Relaxed point defects in SnGeO4 (Cmmm)

Each is one defect in a periodic cell, named by the atoms that it adds and removes. Nearby atoms may have rearranged, and its site needn't be the most stable one. Unless it was free, the lattice is the bulk crystal's, which may come from another functional.

One O vacancy (Ge13O51Sn13, charge +2), loosely relaxed in r2SCAN:
77
Lattice="-6.4285 6.5439 3.0433 3.2143 3.2719 9.1299 3.2143 9.8159 0" pbc="T T T"
O -1.814 3.207 1.511
O 1.331 6.448 1.511
O -1.32 6.478 1.513
Ge -0.011 9.851 1.518
O 1.907 9.944 1.481
Ge 0.007 3.455 1.732
O -3.24 5.329 3.037
Sn 0.002 6.633 3.045
O -3.169 7.727 3.033
O 3.195 7.751 2.97
O 0.036 8.659 3.02
Sn -3.211 9.776 3.036
Sn 3.219 9.856 3.036
O -0.016 11.024 3.039
O -3.218 11.814 3.024
Sn 0.012 13.072 3.045
O -3.243 14.145 3.026
Sn -3.212 16.094 3.048
O 0.013 2.131 3.102
O 0.006 4.565 3.153
O -5.107 6.64 4.519
Ge 0.008 3.299 4.647
O 1.881 3.298 4.586
Ge -3.198 6.539 4.56
O -1.333 6.562 4.566
O 1.343 6.586 4.556
O -4.604 9.731 4.552
O -1.885 9.799 4.569
Ge 0.001 9.841 4.576
O 1.877 9.872 4.552
Ge -3.208 12.993 4.557
O -1.339 13.066 4.558
O 1.349 13.096 4.578
O 3.217 7.833 5.973
O 0.004 4.495 6.126
Sn 0.006 6.554 6.086
O -3.219 7.736 6.081
O 0.019 8.617 6.091
Sn -3.215 9.778 6.096
Sn 3.213 9.895 6.073
O 0.007 11.018 6.098
O -3.226 11.852 6.067
O 3.265 11.925 6.147
Sn 0.001 13.096 6.086
O -0.022 15.167 6.071
Ge 3.215 6.724 7.394
Ge -3.22 13.102 7.521
O 1.395 6.484 7.622
O -1.328 6.557 7.609
O 4.544 9.719 7.602
O -1.876 9.806 7.619
Ge -0.002 9.811 7.607
O 1.889 9.762 7.615
O -1.351 13.096 7.589
O 1.338 13.066 7.613
O -1.874 16.393 7.596
Ge 0.001 16.369 7.6
O 1.911 3.403 7.662
Ge 3.209 13.124 7.651
Sn 0.003 6.558 9.132
O 3.219 7.558 9.128
O -0.009 8.608 9.147
Sn 3.223 9.808 9.125
Sn -3.208 9.852 9.141
O 0.005 10.995 9.132
O -3.218 11.941 9.073
O 3.277 11.894 9.143
Sn -0.015 13.052 9.119
O 3.178 14.309 9.143
O -0.002 15.128 9.104
O -0.014 17.558 9.16
O 1.321 13.06 10.635
Ge 0.008 16.27 10.609
Ge 0.011 9.809 10.653
O -1.894 9.901 10.696
O -1.399 12.999 10.658
O 1.888 16.35 10.654

One O vacancy (Ge13O51Sn13, charge +1, atomic moments summing to 0.7 μB), loosely relaxed in r2SCAN:
77
Lattice="-6.4285 6.5439 3.0433 3.2143 3.2719 9.1299 3.2143 9.8159 0" pbc="T T T"
O -1.847 3.214 1.515
O -1.325 6.496 1.516
O 1.338 6.479 1.513
Ge -0.009 9.837 1.522
O 1.887 9.912 1.508
Ge 0.005 3.381 1.674
O -3.233 5.332 3.039
Sn 0.003 6.602 3.042
O -3.171 7.732 3.036
O 3.2 7.753 2.992
O 0.024 8.64 3.029
Sn -3.208 9.79 3.04
Sn 3.22 9.847 3.039
O -0.019 11.022 3.045
O -3.215 11.846 3.028
Sn 0.005 13.077 3.046
O -3.236 14.22 3.03
Sn -3.212 16.218 3.045
O 0.011 2.106 3.11
O 0.003 4.528 3.106
O -5.092 6.621 4.544
Ge 0.006 3.289 4.627
O 1.881 3.294 4.579
Ge -3.198 6.541 4.562
O -1.332 6.55 4.565
O 1.342 6.571 4.554
O -4.575 9.744 4.557
O -1.874 9.802 4.568
Ge 0.004 9.833 4.573
O 1.878 9.849 4.56
Ge -3.211 13.034 4.552
O -1.342 13.079 4.559
O 1.344 13.093 4.575
O 3.215 7.798 6.018
O -0.008 4.485 6.111
Sn 0.005 6.547 6.085
O -3.211 7.738 6.088
O 0.015 8.614 6.089
Sn -3.211 9.791 6.093
Sn 3.215 9.867 6.08
O 0.006 11.019 6.092
O -3.218 11.868 6.062
O 3.251 11.91 6.132
Sn 0 13.095 6.084
O -0.013 15.163 6.077
Ge 3.216 6.652 7.451
Ge -3.217 13.097 7.54
O 1.889 3.377 7.634
O 1.367 6.484 7.617
O -1.336 6.552 7.609
O -1.872 9.807 7.612
Ge 0 9.813 7.606
O 1.885 9.777 7.612
O 4.551 9.752 7.603
O -1.345 13.101 7.591
O 1.338 13.068 7.609
Ge 3.207 13.111 7.641
O -1.873 16.375 7.604
Ge 0 16.365 7.604
Sn -0.002 6.551 9.132
O 3.217 7.626 9.126
O -0.003 8.608 9.139
Sn -3.208 9.845 9.137
Sn 3.222 9.798 9.127
O 0.012 11.004 9.125
O -3.214 11.92 9.064
O 3.262 11.885 9.141
Sn -0.009 13.065 9.119
O 3.177 14.298 9.141
O 0.002 15.141 9.117
O -0.01 17.565 9.15
O 1.33 13.065 10.64
Ge 0.004 16.308 10.623
Ge 0.013 9.813 10.651
O -1.877 9.885 10.669
O -1.365 13.017 10.655
O 1.878 16.359 10.655

One Ge vacancy (Ge12O52Sn13, charge -4), loosely relaxed in r2SCAN:
77
Lattice="-6.4285 6.5439 3.0433 3.2143 3.2719 9.1299 3.2143 9.8159 0" pbc="T T T"
O -1.847 3.151 1.496
Ge 0.015 3.247 1.517
O -1.3 6.557 1.47
O 1.85 9.83 1.518
Ge 0.013 9.853 1.521
O 1.334 6.541 1.562
O -3.194 5.248 2.754
O -3.216 7.834 2.771
O -0.019 4.465 3.013
O -0.012 8.649 3.029
Sn -3.207 9.749 3.024
Sn 3.295 9.802 3.004
Sn 0.005 13.153 3.033
O -3.231 14.246 3.039
O 0.017 2.078 3.069
Sn -6.347 6.529 3.069
Sn -0.081 6.557 3.078
O 3.226 7.71 3.055
O -0.001 11.059 3.055
O -3.238 11.849 3.064
Ge -0.001 9.844 4.549
O 1.88 9.818 4.521
Ge -0.015 3.296 4.566
O 1.846 3.393 4.586
O -5.115 6.535 4.557
O 1.363 6.529 4.565
Ge 3.2 6.507 4.563
O -1.314 6.553 4.569
O -4.551 9.829 4.555
O -1.877 9.838 4.563
Ge -3.213 13.06 4.577
O -1.338 13.065 4.563
O 1.336 13.075 4.572
O -0.016 4.463 6.119
Sn -0.083 6.559 6.059
O 3.194 7.746 6.08
O 0.015 8.657 6.087
Sn -3.22 9.751 6.093
Sn 3.183 9.812 6.078
O 0.023 11.054 6.063
O -3.215 11.844 6.072
O 3.239 11.883 6.085
Sn -0.009 13.155 6.103
O -3.238 7.84 6.371
O -0.001 15.069 6.355
Ge 3.203 6.546 7.594
O 1.326 6.551 7.571
O 1.887 9.835 7.608
O 4.54 9.797 7.606
O -1.874 9.919 7.621
Ge -0.007 9.853 7.597
O -1.367 12.988 7.633
O 1.359 12.989 7.629
Ge 3.224 13.086 7.62
O 5.101 13.08 7.643
Ge -0.005 16.354 7.586
O -1.312 6.552 7.659
O -1.916 16.346 7.657
O 3.229 5.352 9.094
Sn 0.021 6.575 9.131
O 3.189 7.748 9.128
O 0.012 8.631 9.066
Sn -3.238 9.784 9.124
Sn 3.244 9.82 9.136
O 0.022 11.028 9.09
O 3.233 11.886 9.134
Sn 0 13.088 9.129
O 3.225 14.302 9.103
O -3.227 11.874 9.154
O -0.023 15.148 9.167
O -0.013 17.544 9.191
O -1.905 9.808 10.597
O -1.36 13.188 10.628
O 1.366 13.187 10.625
O 1.873 16.256 10.635
Ge 0.003 9.822 10.67
Ge 0.005 16.322 10.66

One Ge vacancy (Ge12O52Sn13, charge -3, atomic moments summing to 0.8 μB), loosely relaxed in r2SCAN:
77
Lattice="-6.4285 6.5439 3.0433 3.2143 3.2719 9.1299 3.2143 9.8159 0" pbc="T T T"
O -1.85 3.171 1.5
Ge 0.013 3.252 1.517
O -1.31 6.555 1.479
Ge 0.011 9.844 1.518
O 1.851 9.828 1.517
O 1.334 6.542 1.553
O -3.216 5.262 2.767
O -3.232 7.823 2.779
O -0.015 4.466 3.016
O -0.01 8.641 3.029
Sn -3.203 9.77 3.026
Sn 3.274 9.805 3.01
Sn 0.01 13.135 3.033
O -3.226 14.259 3.046
O 0.014 2.078 3.067
Sn -6.352 6.535 3.074
Sn -0.06 6.553 3.072
O 3.224 7.718 3.055
O -0.004 11.049 3.053
O -3.231 11.86 3.065
Ge -0.002 9.834 4.548
O 1.88 9.818 4.53
Ge -0.014 3.291 4.566
O 1.849 3.372 4.583
O -5.102 6.541 4.572
O -1.329 6.547 4.554
O 1.362 6.531 4.566
Ge 3.203 6.515 4.566
O -4.55 9.82 4.554
O -1.879 9.826 4.564
Ge -3.213 13.07 4.578
O -1.335 13.078 4.561
O 1.334 13.084 4.572
O -0.013 4.464 6.112
Sn -0.078 6.553 6.052
O 3.203 7.745 6.082
O 0.011 8.645 6.08
Sn -3.225 9.77 6.092
Sn 3.191 9.813 6.081
O 0.015 11.044 6.061
O -3.212 11.855 6.073
O 3.235 11.884 6.085
Sn -0.012 13.134 6.1
O 0.017 15.079 6.349
O -3.212 7.827 6.36
O 1.324 6.549 7.57
Ge 3.201 6.545 7.596
Ge -0.006 9.842 7.587
O 1.884 9.83 7.604
O 4.543 9.802 7.609
O -1.877 9.894 7.616
O -1.362 13.006 7.63
O 1.354 13.01 7.622
Ge 3.226 13.086 7.618
O 5.103 13.082 7.643
O -1.905 16.349 7.648
Ge -0.005 16.356 7.619
O -1.318 6.547 7.653
O 3.225 5.351 9.101
Sn 0.022 6.565 9.13
O 3.192 7.747 9.128
O 0.009 8.625 9.065
Sn -3.238 9.794 9.126
Sn 3.236 9.819 9.133
O 0.014 11.024 9.082
O 3.225 11.886 9.131
Sn -0.001 13.088 9.129
O 3.22 14.299 9.106
O -3.223 11.877 9.15
O -0.016 15.151 9.175
O -0.01 17.55 9.192
O -1.897 9.813 10.604
Ge 0.004 9.82 10.637
O -1.356 13.165 10.635
O 1.361 13.169 10.627
O 1.875 16.282 10.64
Ge 0.004 16.333 10.669

One Sn vacancy (Ge13O52Sn12, charge -4), loosely relaxed in r2SCAN:
77
Lattice="-6.4285 6.5439 3.0433 3.2143 3.2719 9.1299 3.2143 9.8159 0" pbc="T T T"
Ge 0.015 3.23 1.47
O -1.883 3.278 1.533
O -1.347 6.547 1.497
O 1.305 6.532 1.53
Ge 0.025 9.823 1.51
O 1.778 9.824 1.472
Sn 3.205 9.811 2.799
O 0.016 2.077 3.025
O 0.004 4.471 3.037
Sn -0.041 6.536 3.038
O 3.207 7.731 3.03
Sn -0.026 13.104 3.043
O -3.237 14.211 3.042
O -3.103 5.325 3.052
O -3.114 7.752 3.053
O -0.064 8.597 3.073
Sn -3.214 9.779 3.072
O -0.067 11.036 3.074
O -3.221 11.815 3.051
Ge 0.018 3.26 4.545
O -5.008 6.533 4.519
O 1.873 9.805 4.481
Ge -3.234 13.129 4.518
O 1.336 13.063 4.547
O 1.89 3.284 4.644
Ge -3.257 6.542 4.566
O 1.324 6.542 4.557
Ge 3.214 6.543 4.563
O -1.352 6.552 4.581
O -4.526 9.832 4.616
O -1.881 9.812 4.62
Ge 0.001 9.815 4.552
O -1.334 13.077 4.585
O -0.062 4.484 6.045
Sn 3.207 9.808 5.996
O 3.168 11.87 6.034
Sn -0.017 6.54 6.083
O 3.211 7.742 6.069
O -3.169 7.762 6.136
O 0.001 8.614 6.085
O -0.004 11.017 6.084
O -3.214 11.889 6.1
Sn 0.013 13.092 6.083
O 0.058 15.147 6.123
Sn -3.208 9.823 6.175
O 1.878 9.82 7.549
O -1.893 16.347 7.526
O -1.337 6.567 7.622
O 1.331 6.554 7.583
Ge -0.003 9.815 7.617
O 4.524 9.799 7.554
O -1.325 13.089 7.612
O 1.348 13.08 7.589
Ge 3.253 13.088 7.602
O 5.005 13.102 7.65
Ge -0.02 16.373 7.623
Ge 3.231 6.502 7.651
O -1.875 9.827 7.689
O 3.233 5.42 9.128
Sn 0.023 6.527 9.127
O 3.218 7.816 9.118
O 0.066 8.595 9.094
Sn 3.212 9.852 9.095
O 0.06 11.033 9.097
O -3.208 11.9 9.14
O 3.111 11.879 9.116
Sn 0.038 13.095 9.135
O 3.101 14.306 9.118
O -0.006 15.16 9.132
O -0.019 17.554 9.144
Sn -3.207 9.819 9.37
O -1.309 13.099 10.64
O 1.881 16.354 10.637
O -1.78 9.8 10.697
Ge -0.026 9.81 10.659
O 1.347 13.084 10.672
Ge -0.016 16.401 10.699

One Sn vacancy (Ge13O52Sn12, charge -3, atomic moments summing to 0.8 μB), loosely relaxed in r2SCAN:
77
Lattice="-6.4285 6.5439 3.0433 3.2143 3.2719 9.1299 3.2143 9.8159 0" pbc="T T T"
Ge 0.015 3.242 1.484
O -1.878 3.271 1.52
O -1.344 6.541 1.501
O 1.313 6.536 1.516
Ge 0.018 9.819 1.508
O 1.79 9.823 1.453
Sn 3.207 9.811 2.809
O 0.016 2.075 3.022
O 0.009 4.471 3.039
O -3.112 5.323 3.048
Sn -0.03 6.537 3.035
O 3.208 7.734 3.023
O -3.22 11.833 3.049
Sn -0.009 13.097 3.042
O -3.231 14.237 3.041
O -3.118 7.752 3.051
O -0.051 8.6 3.063
Sn -3.204 9.787 3.071
O -0.052 11.031 3.063
O -5.014 6.537 4.499
O 1.877 9.807 4.481
Ge -3.229 13.115 4.531
Ge 0.021 3.261 4.552
O 1.892 3.281 4.643
Ge -3.244 6.542 4.563
O -1.345 6.549 4.577
O 1.329 6.543 4.558
Ge 3.214 6.543 4.563
O -4.529 9.827 4.603
O -1.878 9.816 4.616
Ge 0.005 9.814 4.552
O -1.335 13.08 4.573
O 1.341 13.065 4.552
Sn 3.207 9.811 6.001
O 3.178 11.873 6.047
O -0.047 4.483 6.057
Sn -0.013 6.542 6.085
O 3.213 7.744 6.071
O -3.18 7.758 6.122
O 0.001 8.615 6.086
O -0.004 11.016 6.083
O -3.215 11.887 6.099
Sn 0.01 13.09 6.083
O 0.044 15.148 6.112
Sn -3.209 9.82 6.169
O -1.894 16.35 7.527
Ge 3.227 6.516 7.639
O -1.343 6.566 7.617
O 1.332 6.551 7.596
Ge -0.008 9.817 7.617
O 1.875 9.816 7.553
O 4.527 9.804 7.566
O -1.33 13.088 7.611
O 1.342 13.083 7.592
Ge 3.241 13.089 7.606
Ge -0.023 16.371 7.617
O -1.879 9.824 7.689
O 5.012 13.094 7.67
O 3.229 5.393 9.128
Sn 0.007 6.534 9.127
O 3.218 7.798 9.12
O 0.05 8.6 9.105
Sn 3.201 9.844 9.097
O 0.049 11.031 9.106
O -3.21 11.897 9.146
O 3.115 11.879 9.118
Sn 0.028 13.094 9.136
O 3.11 14.308 9.121
O -0.011 15.16 9.13
O -0.019 17.556 9.147
Sn -3.209 9.819 9.36
O 1.875 16.361 10.649
O -1.791 9.806 10.716
Ge -0.021 9.812 10.661
O -1.316 13.096 10.653
O 1.343 13.09 10.669
Ge -0.017 16.389 10.684

One interstitial O atom (Ge13O53Sn13, charge -2), loosely relaxed in r2SCAN:
79
Lattice="-6.4285 6.5439 3.0433 3.2143 3.2719 9.1299 3.2143 9.8159 0" pbc="T T T"
O -1.918 3.309 1.504
Ge -0.009 3.321 1.46
O -1.361 6.545 1.504
O 1.346 6.547 1.513
O 1.868 9.846 1.535
Ge -0.019 9.849 1.589
O -0.028 2.105 2.887
O 0.028 4.51 2.978
O -3.332 5.404 2.992
Sn -0.012 6.563 3.016
O 3.223 7.764 3.022
O -0.087 8.62 3.049
Sn -0.075 13.132 3.014
O -3.268 14.32 3.018
Sn -6.376 6.602 3.08
O -3.239 7.775 3.05
Sn -3.226 9.84 3.051
Sn 3.146 9.859 3.09
O 0.046 11.04 3.108
O -3.141 11.908 3.081
O 1.242 13.609 4.42
Ge -0.124 3.281 4.452
O 1.323 6.529 4.544
O -1.351 6.557 4.55
O 1.785 3.215 4.551
Ge -3.225 6.535 4.572
O 1.821 9.448 4.568
O -1.887 9.812 4.581
Ge -0.005 9.765 4.608
O -4.541 9.895 4.567
Ge -3.199 13.102 4.583
O -1.328 13.1 4.592
O -1.885 16.36 4.62
O 2.312 11.723 5.275
Sn 0.161 13.046 6.037
O -0.011 4.39 6.083
Sn 0.004 6.484 6.07
O -3.217 7.763 6.082
O 3.227 7.785 6.063
O -0.082 8.579 6.139
Sn -3.231 9.841 6.111
Sn 3.179 10.043 6.092
O -0.078 10.984 6.098
O -3.221 11.903 6.104
O -0.008 15.172 6.112
O 4.034 11.682 6.938
O -1.278 13.104 7.543
O -1.34 6.53 7.587
O 1.333 6.554 7.597
Ge 3.222 6.598 7.565
O 4.568 9.439 7.631
Ge -0.055 9.807 7.628
O 1.838 9.846 7.616
O 1.407 13.031 7.629
Ge -3.184 13.144 7.605
O -1.899 16.419 7.612
Ge -0.02 16.368 7.596
O 1.94 3.763 7.745
O -1.948 9.821 7.667
Ge 3.306 13.094 7.724
O 3.303 5.412 9.133
Sn -0.02 6.571 9.113
O 3.152 7.784 9.116
O -0.033 8.63 9.13
Sn 3.232 9.87 9.1
O -0.018 11.04 9.131
O -3.199 11.92 9.084
Sn -0.002 13.111 9.105
O 0.03 15.163 9.087
O 0.02 17.559 9.135
Sn -3.375 9.815 9.173
O 3.156 14.326 9.199
O 3.202 11.916 9.304
O -1.912 9.843 10.618
Ge -0.035 9.854 10.641
O -1.328 13.105 10.638
Ge -0.054 16.349 10.646
O 1.834 16.369 10.629
O 1.312 13.153 10.669

One interstitial O atom (Ge13O53Sn13, charge -1, atomic moments summing to 0.9 μB), loosely relaxed in r2SCAN:
79
Lattice="-6.4285 6.5439 3.0433 3.2143 3.2719 9.1299 3.2143 9.8159 0" pbc="T T T"
O -1.914 3.314 1.507
Ge -0.016 3.313 1.465
O -1.361 6.556 1.514
O 1.337 6.553 1.516
O 1.872 9.845 1.534
Ge -0.01 9.847 1.579
O -0.041 2.11 2.918
O 0.018 4.519 2.982
O -3.298 5.395 3.009
Sn -0.01 6.575 3.025
O 3.215 7.761 3.029
O -0.077 8.627 3.047
Sn -3.225 9.84 3.048
Sn -0.073 13.127 3.012
O -3.265 14.316 3.02
Sn -6.377 6.584 3.08
O -3.232 7.775 3.052
Sn 3.167 9.857 3.073
O 0.039 11.042 3.097
O -3.158 11.906 3.073
Ge -0.079 3.319 4.447
O 1.251 13.46 4.453
O 1.807 3.237 4.556
Ge -3.22 6.548 4.57
O -1.348 6.546 4.555
O 1.322 6.535 4.554
O -5.092 6.551 4.612
O 1.825 9.514 4.553
O -1.889 9.822 4.578
Ge -0.014 9.783 4.597
O -4.551 9.877 4.564
Ge -3.215 13.106 4.575
O -1.347 13.114 4.58
O 2.49 11.72 5.372
O -0.012 4.406 6.085
Sn -0.005 6.504 6.078
O -3.219 7.767 6.087
O 3.215 7.756 6.073
O -0.064 8.598 6.127
Sn -3.233 9.839 6.103
Sn 3.19 9.866 6.092
O -0.038 11.013 6.08
O -3.226 11.902 6.097
Sn 0.075 13.091 6.061
O -0.006 15.181 6.108
O 3.881 11.717 6.795
O -1.345 6.544 7.598
O 1.331 6.537 7.598
Ge 3.217 6.568 7.584
O 4.559 9.528 7.643
O -1.927 9.835 7.645
Ge -0.042 9.825 7.618
O 1.847 9.841 7.613
Ge -3.203 13.12 7.598
O -1.308 13.107 7.573
O 1.382 13.052 7.616
O -1.895 16.398 7.612
Ge -0.017 16.378 7.604
O 1.932 3.625 7.724
Ge 3.264 13.137 7.726
O 3.271 5.392 9.132
Sn -0.015 6.588 9.117
O 3.159 7.775 9.114
O -0.025 8.641 9.126
Sn 3.209 9.858 9.123
O -0.009 11.043 9.128
O -3.207 11.91 9.097
Sn 0 13.111 9.116
O 0.015 15.17 9.099
O -0.009 17.57 9.147
Sn -3.319 9.83 9.156
O 3.165 14.338 9.193
O 3.223 11.922 9.258
O -1.897 9.846 10.629
Ge -0.028 9.852 10.646
O -1.335 13.107 10.643
O 1.838 16.38 10.627
O 1.321 13.144 10.664
Ge -0.038 16.348 10.652

One interstitial Ge atom (Ge14O52Sn13, charge +4), loosely relaxed in r2SCAN:
79
Lattice="-6.4285 6.5439 3.0433 3.2143 3.2719 9.1299 3.2143 9.8159 0" pbc="T T T"
Ge 0.027 3.332 1.492
O 1.294 6.512 1.47
O -1.337 6.639 1.512
Ge -0.021 9.837 1.526
O 1.874 9.904 1.48
O -1.832 3.234 1.608
O 0.138 2.166 3.044
O -0.024 4.537 3.034
Sn 0.01 6.583 3.02
O -3.283 7.748 3.037
O 0.124 8.638 3.046
Sn -3.248 9.798 2.976
O -3.172 11.839 2.973
O -3.254 14.252 3.026
O -3.106 5.347 3.126
O 3.106 7.82 3.085
Sn 3.024 10.028 3.067
O 0.006 11.015 3.084
Sn -3.126 16.305 3.082
Sn 0.035 13.087 3.153
Ge -3.331 12.963 4.434
Ge 0.111 3.426 4.509
Ge -3.082 6.67 4.542
Ge -0.087 9.747 4.546
O -1.909 9.754 4.525
O -4.542 9.926 4.535
O 1.926 3.325 4.585
Ge 3.121 6.384 4.643
O 1.317 6.468 4.562
O -1.258 6.707 4.57
O -1.432 13.084 4.564
O 1.875 10.07 4.733
O 1.441 12.937 4.682
O -1.818 16.128 4.721
O 0.061 4.459 6.116
Sn 0.049 6.542 6.121
O 3.101 7.647 6.095
O -3.232 7.798 6.089
O 0.064 8.617 6.086
Sn 3.44 9.589 6.054
Sn -3.218 9.851 6.064
O -0.132 11.018 6.076
Ge 1.448 11.792 6.1
O 3.283 11.806 6.062
O -3.249 11.913 6.061
Sn -1.32 14.34 6.069
O 0.37 15.262 6.099
O 1.882 10.075 7.439
O -1.808 16.138 7.448
O 1.445 12.941 7.498
O 1.948 3.282 7.646
O 1.376 6.438 7.646
Ge 3.24 6.479 7.648
O -1.881 9.746 7.596
Ge -0.045 9.738 7.637
O 4.601 9.742 7.629
O -1.425 13.108 7.604
Ge 0.167 16.476 7.626
O -1.234 6.694 7.664
Ge 3.348 13.193 7.712
Sn 0.041 13.056 9.021
O 3.159 7.768 9.09
O 0.131 8.619 9.135
Sn 3.161 9.865 9.081
O -0.033 11 9.086
O 3.288 11.919 9.14
O 0.072 15.152 9.056
O -0.066 17.551 9.13
O 3.322 5.316 9.176
Sn 0.086 6.563 9.198
Sn -3.167 9.787 9.157
O -3.188 11.817 9.17
O 3.166 14.327 9.163
O 1.339 13.035 10.61
O -1.33 13.115 10.565
Ge 0.073 16.33 10.632
O -1.82 9.711 10.671
Ge 0.031 9.808 10.655
O 1.929 16.411 10.694

One interstitial Ge atom (Ge14O52Sn13, charge +2), loosely relaxed in r2SCAN:
79
Lattice="-6.4285 6.5439 3.0433 3.2143 3.2719 9.1299 3.2143 9.8159 0" pbc="T T T"
Ge 0.025 3.211 1.527
O 1.324 6.394 1.519
O -1.354 6.461 1.546
O 1.89 9.822 1.48
O -1.832 3.296 1.559
Ge -0.003 9.787 1.582
O 0.021 2.029 3.024
O 0.018 4.44 3.028
Sn 0 6.516 3.04
O 3.188 7.702 2.996
Sn -3.183 9.798 3.044
Sn 3.18 9.773 3.02
O -3.287 11.878 2.969
O -3.188 5.329 3.086
Sn -6.281 6.511 3.082
O -3.211 7.736 3.062
O -0.018 8.591 3.054
O -0.022 11.002 3.058
Sn 0.035 13.073 3.061
O -3.233 14.271 3.051
Ge 0.002 3.245 4.5
Ge 3.181 6.476 4.521
O 1.355 6.571 4.534
O 1.833 9.735 4.524
O -4.547 9.778 4.544
Ge -3.254 13.049 4.544
O -1.391 13.037 4.501
O 1.901 3.262 4.593
O -5.036 6.538 4.625
Ge -3.174 6.526 4.581
O -1.324 6.637 4.562
O -1.882 9.797 4.583
Ge -0.025 9.82 4.555
O 1.324 13.025 4.602
O 3.296 11.706 5.85
O -0.077 4.6 5.858
Sn 0.041 6.656 6.037
Sn 3.149 9.648 6.017
Sn -0.146 13.065 6.044
O 3.178 7.658 6.134
O 0.042 8.645 6.125
Sn -3.246 9.777 6.083
O 0.02 11.023 6.074
O -3.217 11.84 6.064
O 0.02 15.121 6.076
O -3.141 7.697 6.157
O -1.825 9.821 7.541
O 2.13 3.137 7.593
O -1.251 6.13 7.629
O 1.305 6.411 7.607
Ge 3.186 6.425 7.611
Ge 0.028 9.881 7.602
O 1.909 9.893 7.605
O 4.467 10.175 7.584
Ge 3.79 12.083 7.603
O -1.426 13.073 7.61
O 1.085 13.167 7.622
Ge 2.639 14.039 7.611
O -1.904 16.207 7.582
Ge -0.066 16.287 7.605
O 3.195 5.281 9.139
O 3.172 7.658 9.088
O 0.036 8.647 9.078
Sn -3.065 9.785 9.076
O 0.008 11.019 9.133
O -3.222 11.829 9.123
O 0.097 17.514 9.057
Sn 0.068 6.658 9.196
Sn 3.173 9.648 9.172
Sn -0.15 13.064 9.181
O -0.097 15.151 9.199
O 3.291 11.704 9.354
O 3.132 14.415 9.365
O -1.788 9.776 10.645
O 1.313 13.042 10.62
Ge 0.033 9.828 10.691
O -1.389 13.027 10.716
Ge 0.067 16.377 10.651
O 1.905 16.457 10.673

One interstitial Ge atom (Ge14O52Sn13, charge +3, atomic moments summing to 0.8 μB), loosely relaxed in r2SCAN:
79
Lattice="-6.4285 6.5439 3.0433 3.2143 3.2719 9.1299 3.2143 9.8159 0" pbc="T T T"
Ge 0.035 3.202 1.533
O 1.32 6.435 1.508
O 1.88 9.796 1.476
O -1.821 3.282 1.568
O -1.362 6.473 1.554
Ge -0.001 9.787 1.578
O 0.018 2.025 3.036
O 0.03 4.44 3.035
Sn 0 6.516 3.04
O 3.199 7.701 3.002
O -0.03 8.592 3.046
Sn -3.177 9.798 3.039
Sn 3.176 9.77 3.018
O -0.018 11.006 3.046
O -3.282 11.882 2.97
O -3.243 14.278 3.022
O -3.197 5.331 3.081
Sn -6.292 6.515 3.081
O -3.213 7.734 3.066
Sn 0.04 13.076 3.064
Ge 0.001 3.244 4.503
O 1.362 6.56 4.527
O 1.821 9.749 4.512
O -4.543 9.779 4.542
Ge -0.036 9.828 4.55
O -1.388 13.049 4.5
Ge -3.254 13.054 4.539
O 1.886 3.235 4.6
O -5.039 6.526 4.626
Ge -3.173 6.522 4.587
O -1.318 6.597 4.574
O -1.885 9.797 4.584
O 1.335 13.051 4.607
O -0.022 4.576 5.925
O 3.234 11.731 5.916
Sn 0.064 6.678 6.028
Sn 3.108 9.63 6.014
Sn -0.135 13.061 6.047
O 3.186 7.648 6.126
O 0.043 8.659 6.123
Sn -3.251 9.778 6.088
O 0.013 11.026 6.072
O -3.216 11.841 6.06
O 0.03 15.114 6.103
O -3.146 7.694 6.157
O -1.837 9.812 7.549
O 2.052 3.23 7.597
O -1.247 6.15 7.63
O 1.316 6.425 7.6
Ge 3.201 6.415 7.609
Ge 0.014 9.891 7.605
O 1.899 9.878 7.614
O 4.461 10.155 7.581
Ge 3.85 11.995 7.601
Ge -3.234 13.017 7.559
O -1.402 13.076 7.611
O 1.163 13.075 7.617
Ge 2.578 14.127 7.61
O -1.925 16.242 7.601
Ge -0.09 16.302 7.61
O 3.202 5.278 9.141
O 3.172 7.645 9.091
O 0.028 8.656 9.087
Sn -3.088 9.791 9.083
O -0.005 11.019 9.14
O -3.21 11.83 9.116
O 0.069 17.52 9.08
Sn 0.104 6.673 9.196
Sn 3.153 9.626 9.185
Sn -0.128 13.058 9.174
O -0.069 15.145 9.176
O 3.237 11.728 9.286
O 3.194 14.389 9.296
O -1.812 9.771 10.645
O 1.328 13.068 10.612
Ge 0.091 16.361 10.646
Ge 0.02 9.832 10.696
O -1.378 13.037 10.708
O 1.925 16.422 10.656
